Relaxed crystal structures

NiBe (P213), relaxed in r2SCAN:
{"group": "P2_13", "cell": {"a": 4.16}, "sites": [["Ni", "4a", 0.1475, 0.1475, 0.1475], ["Be", "4a", 0.8463, 0.8463, 0.8463]]}
